Relaxed surfaces of YPtSb (F-43m)

Miller indices refer to the conventional cell with roughly a = 6.5 Å. A slab's termination, or an adsorbate's site, needn't be the most stable one. Unless it was free, the lattice is the bulk crystal's, which may come from another functional.

A (100) slab (10 Pt, 10 Sb and 10 Y atoms), relaxed in r2SCAN:
30
Lattice="6.5841 0 0 0 6.5841 0 0 0 31.7601" pbc="T T F"
Pt 1.646 4.938 8.208
Sb 3.344 0.052 9.249
Sb 6.532 3.24 9.249
Y 6.494 0.09 9.328
Y 3.382 3.202 9.328
Pt 1.646 1.646 10.981
Pt 4.938 4.938 10.981
Sb 6.579 0.005 12.591
Y 0.007 3.299 12.583
Sb 3.297 3.287 12.591
Y 3.285 6.577 12.583
Pt 4.938 1.646 14.226
Pt 1.646 4.938 14.237
Sb 3.292 0 15.88
Y 6.582 0 15.88
Sb 0 3.292 15.88
Y 3.294 3.292 15.88
Pt 1.646 1.646 17.523
Pt 4.938 4.938 17.534
Y 3.285 0.007 19.177
Y 0.007 3.285 19.177
Sb 3.297 3.297 19.169
Sb 6.579 6.579 19.169
Pt 4.938 1.646 20.779
Pt 1.646 4.938 20.779
Y 3.382 3.382 22.432
Y 6.494 6.494 22.432
Sb 6.532 3.344 22.512
Sb 3.344 6.532 22.512
Pt 1.646 1.646 23.552

A (100) slab (5 Pt, 5 Sb and 5 Y atoms), relaxed in r2SCAN with the first 6 atoms held:
15
Lattice="4.6556 0 0 0 4.6556 0 0 0 30.1141" pbc="T T F"
Y 0 0 12.588
Sb 2.328 2.328 12.588
Pt 0 2.328 14.234
Sb 0 0 15.88
Y 2.328 2.328 15.88
Pt 2.328 0 17.526
Pt 0 2.328 8.02
Sb 0 0 9.203
Y 2.328 2.328 9.351
Pt 2.328 0 10.987
Y 0 0 19.178
Sb 2.328 2.328 19.162
Pt 0 2.328 20.769
Y 2.328 2.328 22.417
Sb 0 0 22.509

A (110) slab (7 Pt, 7 Sb and 7 Y atoms), relaxed in r2SCAN:
21
Lattice="4.6556 0 0 0 6.5841 0 0 0 29.2669" pbc="T T F"
Sb 0 3.302 7.515
Y 0 6.568 7.668
Pt 2.328 1.621 7.864
Y 2.328 3.292 9.954
Pt 0 4.997 9.988
Sb 2.328 6.544 9.971
Y 0 0.012 12.309
Pt 2.328 1.642 12.306
Sb 0 3.298 12.3
Y 2.328 3.286 14.633
Pt 0 4.945 14.633
Sb 2.328 6.577 14.633
Y 0 0.012 16.958
Pt 2.328 1.642 16.961
Sb 0 3.298 16.967
Y 2.328 3.292 19.313
Pt 0 4.997 19.279
Sb 2.328 6.544 19.296
Pt 2.328 1.621 21.403
Y 0 6.568 21.599
Sb 0 3.302 21.752

A (210) slab (20 Pt, 20 Sb and 20 Y atoms), relaxed in r2SCAN:
60
Lattice="6.5841 0 0 0 14.7224 0 0 0 30.0224" pbc="T T F"
Pt 4.91 1.817 8.055
Sb 3.246 14.477 8.195
Sb 6.464 7.338 8.345
Y 0.097 14.636 8.431
Y 3.151 7.551 8.547
Pt 1.648 5.282 9.346
Pt 4.989 12.523 9.329
Sb 0.049 3.01 9.713
Y 0.087 10.188 9.799
Sb 3.334 10.34 9.829
Y 3.271 2.918 9.867
Pt 1.619 0.719 10.621
Pt 4.893 8.121 10.679
Sb 3.327 5.902 11.346
Y 6.571 5.913 11.337
Sb 0.058 13.202 11.332
Y 3.311 13.25 11.32
Pt 4.914 3.69 12.051
Pt 1.617 11.04 12.07
Sb 3.299 1.469 12.786
Y 6.575 1.488 12.755
Sb 0.001 8.843 12.818
Y 3.279 8.859 12.839
Pt 4.957 13.987 13.535
Pt 1.655 6.631 13.55
Sb 0.01 4.418 14.262
Y 3.298 4.412 14.268
Y 0.01 11.773 14.291
Sb 3.307 11.782 14.291
Pt 1.645 2.199 14.979
Pt 4.937 9.579 15.043
Y 3.302 0.004 15.732
Sb 0.014 14.718 15.731
Y 0.006 7.366 15.754
Sb 3.302 7.36 15.76
Pt 4.947 5.147 16.472
Pt 1.665 12.513 16.488
Sb 3.293 2.934 17.204
Y 6.571 2.919 17.183
Sb 0.007 10.308 17.236
Y 3.283 10.29 17.268
Pt 4.909 0.738 17.952
Pt 1.622 8.088 17.971
Sb 0.035 5.876 18.676
Y 3.279 5.865 18.685
Y 0.019 13.251 18.703
Sb 3.35 13.299 18.691
Pt 1.601 3.656 19.343
Pt 4.911 11.059 19.402
Sb 0.042 1.438 20.194
Y 3.38 1.59 20.223
Y 6.563 8.86 20.155
Sb 3.341 8.768 20.31
Pt 4.94 6.496 20.676
Pt 1.697 13.977 20.693
Y 6.443 4.227 21.475
Y 3.389 11.864 21.591
Sb 3.172 4.44 21.677
Sb 6.538 12.023 21.828
Pt 1.618 9.961 21.968

A (111) slab (4 Pt, 4 Sb and 4 Y atoms), relaxed in r2SCAN with the first 6 atoms held:
12
Lattice="4.6556 0 0 -2.3278 4.0319 0 0 0 28.6046" pbc="T T F"
Sb 2.328 1.344 11.451
Pt 0 0 12.402
Y 0 2.688 13.352
Sb 0 0 15.253
Pt 0 2.688 16.203
Y 2.328 1.344 17.153
Sb 0 2.688 7.83
Pt 2.328 1.344 8.622
Y 0 0 9.534
Sb 0 2.688 19.058
Pt 2.328 1.344 20.017
Y 0 0 20.921
